Relaxed point defects in HfYN2 (R-3m)

Each is one defect in a periodic cell, named by the atoms that it adds and removes. Nearby atoms may have rearranged, and its site needn't be the most stable one. Unless it was free, the lattice is the bulk crystal's, which may come from another functional.

One N vacancy (Hf16N31Y16), relaxed in r2SCAN:
63
Lattice="6.5938 -3.8069 -5.4715 0 7.6138 -5.4715 6.5938 3.8069 5.4715" pbc="T T T"
Hf 6.594 3.807 -10.928
Y 6.594 0.027 -8.197
Y 3.32 5.697 -8.197
Y 9.868 5.697 -8.197
N 6.594 -1.905 -6.715
N 4.934 0.945 -6.7
N 8.253 0.945 -6.7
N 3.286 3.8 -6.7
N 9.902 3.8 -6.7
N 1.647 6.663 -6.715
N 4.945 6.675 -6.7
N 8.242 6.675 -6.7
N 11.54 6.663 -6.715
Hf 3.318 1.916 -5.48
Hf 9.869 1.916 -5.48
Hf 6.594 7.589 -5.48
Hf 6.594 1.831 -5.433
Hf 4.883 4.795 -5.433
Hf 8.305 4.795 -5.433
N 6.594 0.004 -4.236
N 4.94 2.852 -4.243
N 8.247 2.852 -4.243
N 3.301 5.708 -4.236
N 6.594 5.716 -4.243
N 9.887 5.708 -4.236
Y 6.594 -1.865 -2.772
Y 6.594 3.807 -2.769
Y 1.682 6.643 -2.772
Y 11.505 6.643 -2.772
Y 1.654 0.955 -2.735
Y 4.944 0.954 -2.732
Y 8.244 0.954 -2.732
Y 11.534 0.955 -2.735
Y 3.298 3.804 -2.732
Y 9.89 3.804 -2.732
Y 4.948 6.662 -2.732
Y 8.24 6.662 -2.732
Y 6.594 9.511 -2.735
N 3.3 1.905 -1.234
N 6.594 1.913 -1.228
N 9.888 1.905 -1.234
N 4.953 4.754 -1.228
N 8.234 4.754 -1.228
N 6.594 7.61 -1.234
Hf 3.298 0.006 0
Hf 9.89 0.006 0
Hf 1.654 2.853 0
Hf 4.943 2.854 -0.003
Hf 8.244 2.854 -0.003
Hf 11.533 2.853 0
Hf 6.594 5.713 -0.003
Hf 4.95 8.562 0
Hf 8.237 8.562 0
N 1.647 0.951 1.219
N 4.944 0.962 1.236
N 8.243 0.962 1.236
N 11.541 0.951 1.219
N 3.305 3.801 1.236
N 6.594 3.807 1.238
N 9.882 3.801 1.236
N 4.955 6.658 1.236
N 8.233 6.658 1.236
N 6.594 9.519 1.219
